Relaxed surfaces of Zn12Cs7InSe16 (P1)

Miller indices refer to the conventional cell with roughly a = 12.1 Å, b = 13.2 Å, c = 9.8 Å, alpha = 47.4°, beta = 72.0°, gamma = 62.8°. A slab's termination, or an adsorbate's site, needn't be the most stable one. Unless it was free, the lattice is the bulk crystal's, which may come from another functional.

A (001) slab (14 Cs, 2 In, 32 Se and 24 Zn atoms), relaxed in r2SCAN+rVV10 with the first 24 atoms held:
72
Lattice="12.0624 0 0 6.013 11.6888 0 0 0 30.8595" pbc="T T F"
Se 10.459 1.487 13.195
Se 4.3 1.552 13.25
Se 13.419 4.314 13.201
Se 4.651 7.376 13.226
Se 10.687 7.384 13.192
Se 7.657 10.139 13.237
Se 7.183 4.322 13.279
Se 13.704 10.14 13.258
Cs 7.836 7.09 15.44
Cs 13.498 7.158 15.42
Cs 16.668 10.222 15.397
Cs 10.661 10.309 15.392
Cs 1.279 1.532 15.48
Cs 7.521 1.489 15.472
Cs 4.327 4.442 15.493
Zn 10.533 4.368 15.578
Se 13.687 10.131 17.611
Se 7.749 10.174 17.611
Se 10.368 1.521 17.676
Se 4.337 1.552 17.658
Se 7.321 4.273 17.677
Se 13.383 4.325 17.699
Se 4.615 7.376 17.721
Se 10.704 7.379 17.653
Cs 10.951 1.292 8.58
Cs 4.411 7.109 8.588
Cs 10.188 7.168 8.629
Zn 7.66 10.201 8.622
Cs 13.174 10.517 8.676
Se 4.709 4.224 10.329
Se 1.732 1.538 10.373
Se 10.871 4.299 10.364
Se 13.366 7.438 10.379
Se 16.354 10.105 10.408
Se 10.302 10.154 10.435
Se 7.738 1.601 10.454
Se 7.322 7.378 10.455
Zn 3.01 3.241 11.747
Zn 2.962 0.035 11.847
Zn 5.898 2.607 11.775
Zn 5.903 5.807 11.765
Zn 5.998 9.023 11.846
Zn 15.047 11.655 11.847
Zn 12.229 2.606 11.861
In 9.093 3.351 11.937
Zn 12.122 5.872 11.858
Zn 8.976 8.526 11.883
Zn 15.01 8.493 11.886
Zn 11.983 9.043 11.878
Zn 9.051 3.163 19.018
Zn 6.016 2.646 19.055
Zn 12.029 2.638 19.096
Zn 2.985 3.16 19.068
Zn 6 5.818 19.093
Zn 12.018 5.887 19.083
Zn 9.12 8.409 19.132
Zn 12.029 9.072 19.075
Zn 9.054 11.682 19.101
Zn 14.995 11.676 19.064
Zn 14.954 8.494 19.159
In 5.973 9.184 19.193
Se 10.697 4.288 20.437
Se 1.667 1.528 20.469
Se 7.681 1.557 20.451
Se 4.675 4.275 20.516
Se 7.366 7.386 20.469
Se 13.271 7.457 20.502
Se 10.315 10.09 20.45
Se 16.186 10.17 20.599
Cs 4.734 1.117 22.291
Cs 7.827 4.555 22.294
Cs 13.653 4.602 22.253

A (001) slab (14 Cs, 2 In, 32 Se and 24 Zn atoms), relaxed in r2SCAN+rVV10 with the first 24 atoms held:
72
Lattice="12.0624 0 0 6.013 11.6888 0 0 0 30.7945" pbc="T T F"
Se 10.459 1.487 13.056
Se 4.3 1.552 13.112
Se 7.183 4.322 13.141
Se 13.419 4.314 13.063
Se 4.651 7.376 13.087
Se 10.687 7.384 13.053
Se 7.657 10.139 13.099
Se 13.704 10.14 13.12
Cs 1.279 1.532 15.342
Cs 7.521 1.489 15.334
Cs 7.836 7.09 15.302
Cs 13.498 7.158 15.282
Cs 16.668 10.222 15.259
Cs 10.661 10.309 15.253
Cs 4.327 4.442 15.355
Zn 10.533 4.368 15.44
Se 10.368 1.521 17.538
Se 4.337 1.552 17.52
Se 7.321 4.273 17.538
Se 10.704 7.379 17.515
Se 13.687 10.131 17.473
Se 7.749 10.174 17.473
Se 13.383 4.325 17.561
Se 4.615 7.376 17.583
Zn 7.932 10.489 9.802
Se 7.462 8.15 9.921
Se 1.642 1.257 10.15
Se 4.561 4.138 10.162
Se 10.881 4.251 10.206
Se 13.335 7.418 10.239
Se 7.675 1.468 10.251
Se 16.337 10.145 10.295
Se 10.492 10.417 10.319
Zn 5.809 2.399 11.365
Zn 12.072 2.505 11.484
Zn 15.046 8.469 11.513
Zn 2.948 3.185 11.649
In 8.989 3.258 11.585
Zn 12.097 5.861 11.605
Zn 9.195 8.575 11.569
Zn 12.103 9.014 11.582
Zn 5.952 9.079 11.628
Zn 15.02 11.622 11.639
Zn 3.049 0.022 11.826
Zn 5.46 5.512 11.843
Zn 12.052 2.678 18.842
Zn 9.079 3.216 18.787
Zn 11.983 9.053 18.833
Zn 3.028 0.03 18.911
Zn 8.94 0.03 18.86
Zn 6.016 2.647 18.883
Zn 3.004 3.19 18.88
Zn 6.006 5.783 18.924
Zn 11.987 5.833 18.89
Zn 9.083 8.507 18.877
Zn 14.898 8.479 18.862
In 5.987 9.147 19.009
Se 1.611 1.514 20.305
Se 10.359 10.161 20.329
Se 7.628 1.513 20.357
Se 4.633 4.308 20.403
Se 10.639 4.303 20.354
Se 7.418 7.339 20.355
Se 13.329 7.39 20.379
Se 16.171 10.162 20.467
Cs 13.616 4.463 22.207
Cs 4.422 1.338 22.295
Cs 10.808 1.297 22.285
Cs 7.623 4.325 22.3
Cs 10.321 7.348 22.338
Cs 4.495 7.312 22.389
Cs 13.297 10.294 22.368

A (110) slab (14 Cs, 2 In, 32 Se and 24 Zn atoms), relaxed in r2SCAN+rVV10 with the first 36 atoms held:
72
Lattice="9.795 0 0 4.697 12.1159 0 0 0 33.5156" pbc="T T F"
Zn 9.992 4.499 12.548
Zn 7.37 10.668 12.554
Se 9.394 2.154 12.974
Cs 5.892 3.527 13.056
Se 2.538 4.702 13.205
Zn 2.052 2.269 13.689
Se 8.492 6.078 13.797
Zn 9.338 8.406 13.781
Zn 5.034 7.438 14.213
Se 11.551 9.049 14.465
Se 7.723 9.95 14.876
Cs 4.41 11.339 15.211
Se 6.172 0.781 15.559
Zn 2.71 4.569 15.638
Zn 9.946 10.627 15.618
Se 2.207 2.079 16.119
Cs 8.684 3.406 16.336
Se 5.127 4.649 16.391
Zn 4.58 2.277 16.712
Zn 11.82 8.305 16.803
Cs 7.671 7.205 17.201
Se 11.282 5.933 17.257
Se 4.376 8.534 17.528
Zn 11.167 12.035 17.902
Zn 3.927 6.086 17.973
Se 10.249 9.809 18.022
Cs 6.874 11.191 18.316
Se 8.663 0.656 18.772
Se 4.776 1.469 19.081
Cs 1.729 3.182 19.818
Se 8.052 4.653 19.917
In 6.985 2.333 19.991
Zn 4.544 8.327 19.951
Se 4.105 5.881 20.406
Cs 10.52 7.267 20.624
Se 6.998 8.459 20.675
Se 12.277 10.491 8.557
Cs 8.772 11.489 8.631
Zn 8.031 0.729 8.664
Se 0.653 0.958 8.897
Se 6.333 2.251 9.105
Zn 7.338 4.285 9.629
Zn 4.541 10.857 9.592
Cs 3.02 3.678 9.685
Se 9.534 5.143 10.148
Se 5.773 6.048 10.187
Cs 12.431 7.724 11.215
Se 8.972 9.183 11.323
Zn 0.823 0.783 11.368
In 7.869 6.864 11.356
Se 5.042 10.388 11.84
Se 3.239 0.898 12.02
Cs 11.382 11.813 12.124
Zn 6.444 6.084 21.21
Zn 13.666 12.042 21.18
Se 13.101 9.689 21.586
Cs 9.669 11.048 21.634
Se 1.547 0.165 21.73
Zn 5.729 9.793 22.266
Se 7.479 1.498 22.406
Zn 8.418 3.788 22.528
Zn 4.174 2.717 22.877
Se 10.583 4.478 23.174
Se 6.844 5.42 23.527
Zn 9.096 6.226 23.865
Cs 3.517 6.587 23.988
Zn 6.761 11.899 24.012
Se 10.02 8.32 24.384
Se 5.883 9.675 24.696
Zn 8.313 9.806 24.936
Cs 12.255 11.126 25.046
Se 4.092 0.04 25.115

A (10-1) slab (14 Cs, 2 In, 32 Se and 24 Zn atoms), relaxed in r2SCAN+rVV10 with the first 30 atoms held:
72
Lattice="12.9945 0 0 1.0439 13.12 0 0 0 28.5669" pbc="T T F"
Se 12.877 4.455 12.065
Zn 10.869 10.998 12.087
In 10.328 4.525 12.223
Se 8.365 10.357 12.167
Cs 4.8 11.929 12.331
Se 8.725 6.44 12.684
Se 0.662 0.541 12.85
Cs 5.553 8.117 13.13
Se 2.173 9.667 13.434
Se 9.78 2.32 13.513
Zn 12.256 2.371 13.536
Zn 12.722 9.023 13.464
Cs 6.462 3.941 13.941
Se 3.051 5.737 14.186
Zn 1.11 11.734 14.272
Zn 0.66 5.178 14.351
Se 11.697 11.167 14.381
Cs 8.402 12.91 14.677
Se 4.004 1.351 15.006
Zn 1.553 1.343 15.076
Se 12.595 7.245 15.141
Zn 2.04 7.902 15.11
Cs 9.221 8.566 15.511
Se 13.113 3.209 15.717
Se 5.831 10.576 15.875
Zn 9.799 4.851 16.266
Se 6.346 6.522 16.384
Zn 4.351 12.489 16.386
Zn 3.901 5.883 16.47
Se 1.944 12.448 16.51
Se 7.592 12.012 8.172
Cs 11.453 6.39 8.613
Zn 5.325 11.434 8.743
Se 8.379 7.654 9.032
Se 3.169 0.456 9.081
Zn 5.5 0.715 9.362
Cs 12.671 1.4 9.492
Zn 6.02 7.741 9.508
Se 4.42 9.442 9.546
Se 9.428 3.702 9.883
Zn 7.818 5.568 10.31
Se 5.425 5.588 10.427
Zn 1.392 10.996 10.368
Zn 8.577 11.994 10.362
Se 10.937 12.692 10.369
Cs 2.143 7.21 10.891
Zn 8.897 1.619 11.206
Zn 9.357 8.353 11.176
Se 11.802 8.813 11.208
Se 6.492 1.227 11.47
Cs 3.292 2.956 11.672
Cs 10.478 1.028 16.788
Zn 4.765 2.147 17.245
Se 7.199 2.52 17.162
Zn 5.35 8.53 17.297
Se 2.917 8.057 17.418
Cs 12.638 9.874 17.5
Zn 6.182 4.831 18.142
Se 3.764 4.165 18.186
In 6.875 11.42 18.177
Se 9.412 11.368 18.231
Cs 13.247 5.712 18.251
Se 4.15 0.171 18.714
Cs 1.097 1.972 18.977
Zn 8.338 3.175 19.147
Zn 8.843 9.191 19.178
Se 10.564 7.662 19.404
Se 10.678 3.404 19.511
Se 6.437 9.179 19.497
Zn 9.545 5.568 19.646
Cs 3.27 10.54 19.817
Se 7.277 5.029 20.272

A (111) slab (14 Cs, 2 In, 32 Se and 24 Zn atoms), relaxed in r2SCAN+rVV10 with the first 38 atoms held:
72
Lattice="9.7872 0 0 -4.6459 12.0976 0 0 0 33.6571" pbc="T T F"
Zn 6.121 8.23 12.545
Zn 3.59 2.307 12.566
Cs 2.006 9.415 12.886
Se 5.545 10.627 13.069
Se -1.322 8.103 13.269
Zn 5.452 4.531 13.707
Se 4.545 6.796 13.774
Zn -1.724 10.5 13.799
Cs 1.211 5.426 13.988
Se 7.665 3.846 14.485
Se 3.848 2.98 14.897
Cs 0.665 1.355 15.556
Se 2.298 12.087 15.612
Zn 6.035 2.257 15.712
Zn -1.199 8.309 15.696
Se -1.634 10.75 16.189
Se 1.269 8.207 16.364
Cs 4.714 9.403 16.421
Zn 7.866 4.563 16.823
Zn 0.743 10.598 16.834
Se -2.395 6.932 17.335
Se 0.519 4.416 17.39
Cs 3.94 5.532 17.373
Zn 7.267 0.727 18.03
Zn 0.039 6.887 17.963
Se 6.427 3.029 18.091
Zn 3.222 1.558 18.406
Se 9.486 0.065 18.822
Se 1.047 11.23 19.203
Cs -2.299 9.858 19.595
In 0.705 4.404 19.923
Se 4.168 8.285 19.927
Zn 3.26 10.568 19.983
Se 0.251 6.984 20.424
Cs 6.613 5.694 20.749
Se 3.155 4.406 20.828
Zn 0.035 0.662 21.178
Zn 2.645 6.837 21.199
Se 8.332 2.35 8.505
Cs 4.929 1.118 8.698
Se -3.175 12.003 8.728
Zn 4.141 12.095 8.717
Se 2.553 10.552 9.347
Zn 0.623 2.123 9.504
Zn 3.451 8.406 9.788
Zn -0.572 9.154 9.836
Se 5.721 7.716 10.183
Cs -1.422 5.429 10.548
Se 1.998 6.647 10.488
Se 5.119 3.746 11.318
Zn 4.175 6.031 11.29
In -2.952 11.91 11.279
Se 1.18 2.437 11.809
Cs 7.514 1.183 12.152
Se -0.53 11.977 12.205
Cs 5.754 1.842 21.433
Se -0.538 3.066 21.732
Se 2.394 0.537 21.904
Zn 1.93 2.976 22.42
Zn 4.589 9.064 22.358
Se 3.627 11.317 22.394
Cs 0.341 9.988 22.789
Se -3.047 8.394 23.241
Se 2.971 7.474 23.561
Zn 5.219 6.684 23.948
Cs -0.32 5.992 24.05
Zn 2.854 0.939 24.185
Se 6.138 4.557 24.427
Se 2.034 3.179 24.854
Cs 8.388 1.582 25.045
Zn 4.473 3.037 24.974
Se 4.936 0.687 25.203
